Relaxed crystal structures

HgIn2Se3 (R3m), relaxed in r2SCAN+rVV10:
{"group": "R3m", "cell": {"a": 4.189, "c": 34.969}, "sites": [["Se", "3a", 0, 0, 0], ["In", "3a", 0, 0, 0.3656], ["In", "3a", 0, 0, 0.4457], ["Se", "3a", 0, 0, 0.1466], ["Hg", "3a", 0, 0, 0.2313], ["Se", "3a", 0, 0, 0.5878]]}

InAsSe (C2/m), relaxed in r2SCAN+rVV10:
{"group": "C2/m", "cell": {"a": 7.125, "b": 3.902, "c": 11.234, "beta": 83.96}, "sites": [["As", "4i", 0.1842, 0, 0.06], ["In", "4i", 0.3821, 0, 0.2478], ["Se", "4i", 0.6838, 0, 0.3631]]}
